Relaxed structures: Hf2RuAl3

In Hf2RuAl3, every Ru atom was replaced by Co or Os. Each began in the structure of Hf2RuAl3, and the atoms and the lattice relaxed within its symmetry.

Hf2RuAl3 (P63/mmc), relaxed in AM05 (VASP):
{"group": "P6_3/mmc", "cell": {"a": 5.207, "c": 8.399}, "sites": [["Al", "6h", 0.1669, 0.3338, 0.75], ["Hf", "4f", "1/3", "2/3", 0.0555], ["Ru", "2a", 0, 0, 0]]}

Hf2RuAl3 (P63/mmc), relaxed in optPBE-vdW (VASP):
{"group": "P6_3/mmc", "cell": {"a": 5.266, "c": 8.478}, "sites": [["Al", "6h", 0.1672, 0.3345, 0.75], ["Hf", "4f", "1/3", "2/3", 0.056], ["Ru", "2a", 0, 0, 0]]}

Hf2RuAl3 (P63/mmc), relaxed in rSCAN (VASP):
{"group": "P6_3/mmc", "cell": {"a": 5.223, "c": 8.437}, "sites": [["Al", "6h", 0.167, 0.334, 0.75], ["Hf", "4f", "1/3", "2/3", 0.0557], ["Ru", "2a", 0, 0, 0]]}

Hf2CoAl3 (P63/mmc), spin-polarized, relaxed in r2SCAN (our DFT code):
{"group": "P6_3/mmc", "cell": {"a": 5.2, "c": 8.258}, "sites": [["Al", "6h", 0.1663, 0.3325, 0.75], ["Co", "2a", 0, 0, 0], ["Hf", "4f", "1/3", "2/3", 0.0606]]}

Hf2CoAl3 (P63/mmc), spin-polarized, relaxed in rSCAN (VASP):
{"group": "P6_3/mmc", "cell": {"a": 5.192, "c": 8.235}, "sites": [["Al", "6h", 0.1661, 0.3322, 0.75], ["Co", "2a", 0, 0, 0], ["Hf", "4f", "1/3", "2/3", 0.0604]]}

Hf2CoAl3 (P63/mmc), spin-polarized, relaxed in HSE06 (our DFT code) (doubtful):
{"group": "P6_3/mmc", "cell": {"a": 5.235, "c": 8.392}, "sites": [["Al", "6h", 0.168, 0.336, 0.75], ["Co", "2a", 0, 0, 0], ["Hf", "4f", "1/3", "2/3", 0.0631]]}

Hf2OsAl3 (P63/mmc), relaxed in PBEsol (our DFT code):
{"group": "P6_3/mmc", "cell": {"a": 5.194, "c": 8.46}, "sites": [["Al", "6h", 0.167, 0.3339, 0.75], ["Hf", "4f", "1/3", "2/3", 0.0552], ["Os", "2a", 0, 0, 0]]}

Hf2OsAl3 (P63/mmc), relaxed in AM05 (VASP):
{"group": "P6_3/mmc", "cell": {"a": 5.187, "c": 8.459}, "sites": [["Al", "6h", 0.1669, 0.3339, 0.75], ["Hf", "4f", "1/3", "2/3", 0.0551], ["Os", "2a", 0, 0, 0]]}

Hf2OsAl3 (P63/mmc), relaxed in optPBE-vdW (VASP):
{"group": "P6_3/mmc", "cell": {"a": 5.246, "c": 8.539}, "sites": [["Al", "6h", 0.1673, 0.3346, 0.75], ["Hf", "4f", "1/3", "2/3", 0.056], ["Os", "2a", 0, 0, 0]]}

Hf2OsAl3 (P63/mmc), relaxed in rSCAN (VASP):
{"group": "P6_3/mmc", "cell": {"a": 5.204, "c": 8.484}, "sites": [["Al", "6h", 0.1669, 0.3338, 0.75], ["Hf", "4f", "1/3", "2/3", 0.0556], ["Os", "2a", 0, 0, 0]]}

Hf2OsAl3 (P63/mmc), relaxed in HSE06 (our DFT code):
{"group": "P6_3/mmc", "cell": {"a": 5.218, "c": 8.493}, "sites": [["Al", "6h", 0.1665, 0.333, 0.75], ["Hf", "4f", "1/3", "2/3", 0.0555], ["Os", "2a", 0, 0, 0]]}
